Relaxed structures from a DFT study of the etch step *AlBr2 + *Br → AlBr3(g) (the Al is an adatom, and takes Br from the terrace) on Al(111) with 3.6 Br per nm² on its terrace

They can include metastable forms and reference structures, such as a clean host or a free molecule. Learned potentials proposed many of the starting structures, and made any amorphous part.

A slab (Al65Br6), relaxed in r2SCAN+rVV10 with the first 32 atoms held:
71
Lattice="11.281 0 0 -5.6405 9.7696 0 0 0 22.5" pbc="T T F"
Al 0 1.628 6
Al 2.82 1.628 6
Al 5.641 1.628 6
Al 8.461 1.628 6
Al -1.41 4.071 6
Al 1.41 4.071 6
Al 4.23 4.071 6
Al 7.051 4.071 6
Al -2.82 6.513 6
Al 0 6.513 6
Al 2.82 6.513 6
Al 5.641 6.513 6
Al -4.23 8.956 6
Al -1.41 8.956 6
Al 1.41 8.956 6
Al 4.23 8.956 6
Al 1.41 0.814 8.303
Al 4.23 0.814 8.303
Al 7.051 0.814 8.303
Al 9.871 0.814 8.303
Al 0 3.257 8.303
Al 2.82 3.257 8.303
Al 5.64 3.257 8.303
Al 8.461 3.257 8.303
Al -1.41 5.699 8.303
Al 1.41 5.699 8.303
Al 4.23 5.699 8.303
Al 7.051 5.699 8.303
Al -2.82 8.141 8.303
Al 0 8.141 8.303
Al 2.82 8.141 8.303
Al 5.641 8.141 8.303
Al 7.024 2.432 10.537
Al -1.422 7.306 10.542
Al 2.797 9.767 10.534
Al 0.011 0.011 10.589
Al 5.657 0.01 10.637
Al -1.37 2.447 10.563
Al 1.38 2.419 10.613
Al 4.227 2.445 10.573
Al -2.794 4.891 10.619
Al 0.006 4.876 10.572
Al 5.61 4.885 10.553
Al 1.428 7.342 10.562
Al 4.25 7.325 10.587
Al 7.035 7.317 10.641
Al -2.834 9.742 10.553
Al 2.826 4.875 10.657
Al 8.481 1.687 12.742
Al 2.817 1.562 12.842
Al 6.996 4.038 12.782
Al 0.054 6.566 12.783
Al -1.454 8.901 12.812
Al 4.179 9.032 12.774
Al 1.386 4.049 12.897
Al -2.792 6.472 12.921
Al 2.875 6.606 12.899
Al 5.611 1.609 12.958
Al -1.389 4.069 12.95
Al 5.65 6.475 12.976
Al -4.231 8.925 12.967
Al 1.399 8.978 12.988
Al 4.224 4.038 13.061
Al 0.003 1.607 13.183
Br -2.103 5.251 15.136
Al 2.281 5.28 15.086
Br 6.488 0.479 15.188
Br 6.133 7.672 15.178
Br -0.05 1.783 15.543
Br 4.198 3.993 15.757
Br 1.266 6.197 16.882

A slab (Al65Br6), relaxed in r2SCAN+rVV10 with the first 32 atoms held:
71
Lattice="11.281 0 0 -5.6405 9.7696 0 0 0 22.5" pbc="T T F"
Al 0 1.628 6
Al 2.82 1.628 6
Al 5.641 1.628 6
Al 8.461 1.628 6
Al -1.41 4.071 6
Al 1.41 4.071 6
Al 4.23 4.071 6
Al 7.051 4.071 6
Al -2.82 6.513 6
Al 0 6.513 6
Al 2.82 6.513 6
Al 5.641 6.513 6
Al -4.23 8.956 6
Al -1.41 8.956 6
Al 1.41 8.956 6
Al 4.23 8.956 6
Al 1.41 0.814 8.303
Al 4.23 0.814 8.303
Al 7.051 0.814 8.303
Al 9.871 0.814 8.303
Al 0 3.257 8.303
Al 2.82 3.257 8.303
Al 5.64 3.257 8.303
Al 8.461 3.257 8.303
Al -1.41 5.699 8.303
Al 1.41 5.699 8.303
Al 4.23 5.699 8.303
Al 7.051 5.699 8.303
Al -2.82 8.141 8.303
Al 0 8.141 8.303
Al 2.82 8.141 8.303
Al 5.641 8.141 8.303
Al 7.037 2.422 10.547
Al 1.41 7.309 10.544
Al 2.846 9.746 10.543
Al 5.602 0.004 10.644
Al 11.256 0.008 10.594
Al 1.381 2.438 10.55
Al 4.241 2.443 10.57
Al -1.39 2.459 10.628
Al -2.803 4.902 10.596
Al -0.008 4.871 10.574
Al 2.839 4.873 10.606
Al 5.625 4.866 10.56
Al -4.188 7.303 10.581
Al -1.43 7.317 10.598
Al 4.259 7.36 10.57
Al -2.809 9.759 10.564
Al 8.417 1.575 12.789
Al 2.762 1.66 12.781
Al 7.05 4.027 12.825
Al 1.433 4.083 12.818
Al 5.679 6.505 12.797
Al 2.888 6.571 12.785
Al 1.443 8.907 12.787
Al -4.208 8.973 12.829
Al -0.014 6.504 12.851
Al -0.034 1.628 12.967
Al 5.63 1.615 12.967
Al -1.42 4.07 12.987
Al 4.257 4.056 13.046
Al -1.414 8.941 12.979
Al -2.818 6.499 13.188
Al 4.254 8.971 13.161
Al 2.238 5.429 15.021
Br 4.888 0.345 15.177
Br -0.769 2.885 15.184
Br -3.024 6.491 15.535
Br 4.303 8.735 15.514
Br 4.145 4.208 15.767
Br 0.95 6.278 16.662

A slab (Al65Br6), relaxed in r2SCAN+rVV10 with the first 32 atoms held:
71
Lattice="11.281 0 0 -5.6405 9.7696 0 0 0 22.5" pbc="T T F"
Al 0 1.628 6
Al 2.82 1.628 6
Al 5.641 1.628 6
Al 8.461 1.628 6
Al -1.41 4.071 6
Al 1.41 4.071 6
Al 4.23 4.071 6
Al 7.051 4.071 6
Al -2.82 6.513 6
Al 0 6.513 6
Al 2.82 6.513 6
Al 5.641 6.513 6
Al -4.23 8.956 6
Al -1.41 8.956 6
Al 1.41 8.956 6
Al 4.23 8.956 6
Al 1.41 0.814 8.303
Al 4.23 0.814 8.303
Al 7.051 0.814 8.303
Al 9.871 0.814 8.303
Al 0 3.257 8.303
Al 2.82 3.257 8.303
Al 5.64 3.257 8.303
Al 8.461 3.257 8.303
Al -1.41 5.699 8.303
Al 1.41 5.699 8.303
Al 4.23 5.699 8.303
Al 7.051 5.699 8.303
Al -2.82 8.141 8.303
Al 0 8.141 8.303
Al 2.82 8.141 8.303
Al 5.641 8.141 8.303
Al 0.006 9.753 10.533
Al 0.02 0.008 10.556
Al 2.792 0.025 10.62
Al 8.456 0.03 10.59
Al 7.067 2.449 10.591
Al 9.828 2.438 10.562
Al 1.427 2.463 10.582
Al 4.225 2.453 10.574
Al 0.022 4.88 10.572
Al 2.819 4.879 10.605
Al 5.624 4.854 10.626
Al 8.44 4.917 10.574
Al -4.205 7.334 10.573
Al -1.44 7.309 10.567
Al 1.431 7.318 10.622
Al 4.242 7.328 10.565
Al 5.63 1.541 12.783
Al -0.065 1.675 12.76
Al -1.451 4.083 12.796
Al -0.04 6.511 12.822
Al 5.67 6.566 12.81
Al -1.4 8.924 12.788
Al 4.253 8.987 12.828
Al 7.019 4.08 12.917
Al 2.9 6.53 12.908
Al 1.426 8.925 12.879
Al 2.835 1.639 12.956
Al 4.194 4.062 13.004
Al -4.223 8.971 12.96
Al 8.419 1.622 13.148
Al 1.39 4.054 13.055
Al -2.841 6.518 13.176
Al 1.353 6.494 15.056
Br 1.982 0.485 15.151
Br 5.4 3.95 15.183
Br 8.707 1.68 15.485
Br -2.665 6.391 15.528
Br 1.253 4.197 15.736
Br 1.33 7.919 16.802

A slab (Al65Br6), relaxed in r2SCAN+rVV10 with the first 32 atoms held:
71
Lattice="11.281 0 0 -5.6405 9.7696 0 0 0 25" pbc="T T F"
Al 0 1.628 6
Al 2.82 1.628 6
Al 5.641 1.628 6
Al 8.461 1.628 6
Al -1.41 4.071 6
Al 1.41 4.071 6
Al 4.23 4.071 6
Al 7.051 4.071 6
Al -2.82 6.513 6
Al 0 6.513 6
Al 2.82 6.513 6
Al 5.641 6.513 6
Al -4.23 8.956 6
Al -1.41 8.956 6
Al 1.41 8.956 6
Al 4.23 8.956 6
Al 1.41 0.814 8.303
Al 4.23 0.814 8.303
Al 7.051 0.814 8.303
Al 9.871 0.814 8.303
Al 0 3.257 8.303
Al 2.82 3.257 8.303
Al 5.64 3.257 8.303
Al 8.461 3.257 8.303
Al -1.41 5.699 8.303
Al 1.41 5.699 8.303
Al 4.23 5.699 8.303
Al 7.051 5.699 8.303
Al -2.82 8.141 8.303
Al 0 8.141 8.303
Al 2.82 8.141 8.303
Al 5.641 8.141 8.303
Al 0.006 9.753 10.532
Al 0.021 0.008 10.552
Al 2.794 0.025 10.624
Al 8.455 0.031 10.589
Al 9.827 2.437 10.564
Al 1.429 2.462 10.58
Al 4.224 2.453 10.575
Al 7.066 2.451 10.589
Al -2.84 4.918 10.574
Al 0.024 4.879 10.571
Al 2.818 4.878 10.606
Al 5.624 4.856 10.623
Al -4.204 7.335 10.572
Al -1.437 7.309 10.568
Al 1.432 7.318 10.622
Al 4.242 7.328 10.565
Al 5.635 1.538 12.783
Al -0.061 1.673 12.755
Al -1.45 4.086 12.797
Al -0.037 6.512 12.823
Al 5.672 6.563 12.804
Al -1.397 8.923 12.785
Al 4.253 8.986 12.823
Al 7.022 4.084 12.915
Al 2.902 6.531 12.912
Al 1.43 8.924 12.882
Al 2.836 1.636 12.962
Al 4.196 4.063 13.004
Al -4.226 8.973 12.966
Al 8.419 1.622 13.147
Al 1.391 4.05 13.054
Al -2.838 6.523 13.175
Al 1.356 6.495 15.059
Br 1.994 0.479 15.157
Br 5.415 3.899 15.175
Br 8.774 1.691 15.476
Br -2.669 6.385 15.527
Br 1.259 4.201 15.742
Br 1.338 7.927 16.8

A slab (Al64Br3), relaxed in r2SCAN+rVV10 with the first 32 atoms held:
67
Lattice="11.281 0 0 -5.6405 9.7696 0 0 0 25" pbc="T T F"
Al 0 1.628 6
Al 2.82 1.628 6
Al 5.641 1.628 6
Al 8.461 1.628 6
Al -1.41 4.071 6
Al 1.41 4.071 6
Al 4.23 4.071 6
Al 7.051 4.071 6
Al -2.82 6.513 6
Al 0 6.513 6
Al 2.82 6.513 6
Al 5.641 6.513 6
Al -4.23 8.956 6
Al -1.41 8.956 6
Al 1.41 8.956 6
Al 4.23 8.956 6
Al 1.41 0.814 8.303
Al 4.23 0.814 8.303
Al 7.051 0.814 8.303
Al 9.871 0.814 8.303
Al 0 3.257 8.303
Al 2.82 3.257 8.303
Al 5.64 3.257 8.303
Al 8.461 3.257 8.303
Al -1.41 5.699 8.303
Al 1.41 5.699 8.303
Al 4.23 5.699 8.303
Al 7.051 5.699 8.303
Al -2.82 8.141 8.303
Al 0 8.141 8.303
Al 2.82 8.141 8.303
Al 5.641 8.141 8.303
Al -0.001 9.765 10.549
Al 2.798 0.009 10.639
Al 8.467 0.03 10.597
Al 1.423 2.429 10.558
Al 7.072 2.428 10.582
Al 9.839 2.436 10.566
Al 4.22 2.461 10.599
Al 0.006 4.881 10.572
Al 2.851 4.864 10.6
Al 5.619 4.864 10.595
Al 8.456 4.889 10.559
Al -4.226 7.338 10.572
Al -1.405 7.325 10.556
Al 1.422 7.319 10.569
Al 4.237 7.326 10.567
Al -5.622 9.76 10.555
Al 5.635 1.597 12.833
Al -0.054 1.652 12.765
Al -1.422 4.095 12.844
Al 7.058 4.079 12.829
Al -1.365 8.916 12.826
Al 4.248 8.95 12.846
Al 1.405 4.05 12.854
Al -2.808 6.529 12.871
Al 0.014 6.497 12.873
Al 2.831 6.51 12.861
Al 5.65 6.527 12.863
Al 1.419 8.938 12.852
Al 2.818 1.621 12.963
Al -4.23 8.935 12.993
Al 8.438 1.63 13.165
Al 4.235 4.068 13.181
Br 1.957 0.451 15.178
Br 8.538 1.604 15.524
Br 4.253 4.01 15.543

A slab (Al65Br6), relaxed in r2SCAN+rVV10 with the first 32 atoms held:
71
Lattice="11.281 0 0 -5.6405 9.7696 0 0 0 25" pbc="T T F"
Al 0 1.628 6
Al 2.82 1.628 6
Al 5.641 1.628 6
Al 8.461 1.628 6
Al -1.41 4.071 6
Al 1.41 4.071 6
Al 4.23 4.071 6
Al 7.051 4.071 6
Al -2.82 6.513 6
Al 0 6.513 6
Al 2.82 6.513 6
Al 5.641 6.513 6
Al -4.23 8.956 6
Al -1.41 8.956 6
Al 1.41 8.956 6
Al 4.23 8.956 6
Al 1.41 0.814 8.303
Al 4.23 0.814 8.303
Al 7.051 0.814 8.303
Al 9.871 0.814 8.303
Al 0 3.257 8.303
Al 2.82 3.257 8.303
Al 5.64 3.257 8.303
Al 8.461 3.257 8.303
Al -1.41 5.699 8.303
Al 1.41 5.699 8.303
Al 4.23 5.699 8.303
Al 7.051 5.699 8.303
Al -2.82 8.141 8.303
Al 0 8.141 8.303
Al 2.82 8.141 8.303
Al 5.641 8.141 8.303
Al 0.024 4.882 10.541
Al 1.411 7.344 10.545
Al -0.008 0.027 10.551
Al 5.63 0.029 10.599
Al 8.466 0.019 10.551
Al 1.393 2.448 10.581
Al 4.267 2.419 10.58
Al 7.046 2.42 10.595
Al 9.87 2.418 10.638
Al -2.811 4.903 10.556
Al 2.808 4.855 10.566
Al 5.649 4.906 10.559
Al -4.222 7.311 10.585
Al 4.261 7.308 10.56
Al -1.439 7.354 10.642
Al -2.813 9.759 10.567
Al 2.809 1.591 12.841
Al 4.251 4.047 12.78
Al -1.376 4.132 12.816
Al 7.09 4.086 12.838
Al 0.045 6.508 12.792
Al 2.82 6.508 12.765
Al 4.217 8.905 12.766
Al -4.304 8.981 12.792
Al 1.414 8.971 12.855
Al 8.462 1.631 12.966
Al 0 1.655 12.986
Al -2.825 6.512 12.982
Al 5.651 6.489 13.049
Al -1.413 8.958 12.978
Al 1.432 4.054 13.054
Al 5.647 1.626 13.175
Br 9.887 1.472 15.179
Br -2.199 7.777 15.186
Al 2.899 6.329 15.301
Br 5.598 1.789 15.531
Br 1.855 4.22 15.774
Br 5.249 6.274 15.782
Br 1.854 8.003 16.441

A slab (Al65Br6), relaxed in r2SCAN+rVV10 with the first 32 atoms held:
71
Lattice="11.281 0 0 -5.6405 9.7696 0 0 0 25" pbc="T T F"
Al 0 1.628 6
Al 2.82 1.628 6
Al 5.641 1.628 6
Al 8.461 1.628 6
Al -1.41 4.071 6
Al 1.41 4.071 6
Al 4.23 4.071 6
Al 7.051 4.071 6
Al -2.82 6.513 6
Al 0 6.513 6
Al 2.82 6.513 6
Al 5.641 6.513 6
Al -4.23 8.956 6
Al -1.41 8.956 6
Al 1.41 8.956 6
Al 4.23 8.956 6
Al 1.41 0.814 8.303
Al 4.23 0.814 8.303
Al 7.051 0.814 8.303
Al 9.871 0.814 8.303
Al 0 3.257 8.303
Al 2.82 3.257 8.303
Al 5.64 3.257 8.303
Al 8.461 3.257 8.303
Al -1.41 5.699 8.303
Al 1.41 5.699 8.303
Al 4.23 5.699 8.303
Al 7.051 5.699 8.303
Al -2.82 8.141 8.303
Al 0 8.141 8.303
Al 2.82 8.141 8.303
Al 5.641 8.141 8.303
Al 7.03 2.438 10.539
Al 2.846 9.76 10.548
Al 5.617 0.011 10.636
Al 11.268 0.02 10.643
Al -1.394 2.444 10.572
Al 1.381 2.448 10.56
Al 4.238 2.413 10.552
Al -2.784 4.894 10.639
Al 0.001 4.869 10.584
Al 2.795 4.87 10.58
Al 5.637 4.902 10.556
Al -4.216 7.303 10.58
Al -1.417 7.321 10.577
Al 1.427 7.339 10.553
Al 4.268 7.331 10.586
Al -2.803 9.746 10.561
Al 2.755 1.623 12.768
Al 8.398 1.668 12.787
Al 4.217 4.039 12.78
Al 6.997 4.054 12.811
Al 0.064 6.557 12.798
Al 2.846 6.551 12.817
Al -4.173 8.913 12.835
Al 1.468 8.984 12.823
Al 5.621 1.628 12.978
Al -0.008 1.655 13.007
Al -1.405 4.06 12.987
Al -2.813 6.494 13.004
Al -1.386 8.932 12.982
Al 4.27 8.969 12.961
Al 1.408 4.076 13.052
Al 5.661 6.496 13.061
Br 4.734 0.569 15.187
Br 10.533 0.573 15.213
Br -1.993 5.327 15.215
Al 2.94 6.28 15.357
Br 1.937 4.134 15.765
Br 5.291 6.184 15.817
Br 1.903 7.85 16.636

A slab (Al65Br6), relaxed in r2SCAN+rVV10 with the first 32 atoms held:
71
Lattice="11.281 0 0 -5.6405 9.7696 0 0 0 25" pbc="T T F"
Al 0 1.628 6
Al 2.82 1.628 6
Al 5.641 1.628 6
Al 8.461 1.628 6
Al -1.41 4.071 6
Al 1.41 4.071 6
Al 4.23 4.071 6
Al 7.051 4.071 6
Al -2.82 6.513 6
Al 0 6.513 6
Al 2.82 6.513 6
Al 5.641 6.513 6
Al -4.23 8.956 6
Al -1.41 8.956 6
Al 1.41 8.956 6
Al 4.23 8.956 6
Al 1.41 0.814 8.303
Al 4.23 0.814 8.303
Al 7.051 0.814 8.303
Al 9.871 0.814 8.303
Al 0 3.257 8.303
Al 2.82 3.257 8.303
Al 5.64 3.257 8.303
Al 8.461 3.257 8.303
Al -1.41 5.699 8.303
Al 1.41 5.699 8.303
Al 4.23 5.699 8.303
Al 7.051 5.699 8.303
Al -2.82 8.141 8.303
Al 0 8.141 8.303
Al 2.82 8.141 8.303
Al 5.641 8.141 8.303
Al 7.035 2.459 10.549
Al 2.84 9.746 10.538
Al 2.845 0.001 10.552
Al 5.624 0.021 10.634
Al 11.262 0.022 10.643
Al -1.398 2.45 10.569
Al 4.25 2.43 10.569
Al 1.386 2.46 10.562
Al 0.009 4.867 10.588
Al 2.8 4.869 10.597
Al 5.659 4.887 10.571
Al -4.219 7.325 10.552
Al -1.403 7.339 10.559
Al 1.419 7.326 10.573
Al 4.258 7.331 10.576
Al 8.47 4.85 10.651
Al 8.402 1.593 12.722
Al 2.765 1.653 12.78
Al 4.25 4.053 12.824
Al 2.838 6.52 12.84
Al -2.801 6.556 12.835
Al 1.444 8.936 12.835
Al -4.171 8.954 12.808
Al -0.006 6.518 12.863
Al 5.688 6.519 12.926
Al -0.02 1.645 12.984
Al 5.646 1.648 12.975
Al -1.406 4.065 12.996
Al 7.043 4.08 13.008
Al 4.264 8.934 12.98
Al -1.385 8.961 12.975
Al 1.402 4.071 13.108
Br 10.539 0.455 15.187
Br 4.685 0.62 15.174
Br 8.464 3.982 15.209
Al 2.843 6.202 15.397
Br 1.684 4.109 15.771
Br 5.075 5.993 16.053
Br 1.7 7.848 16.496
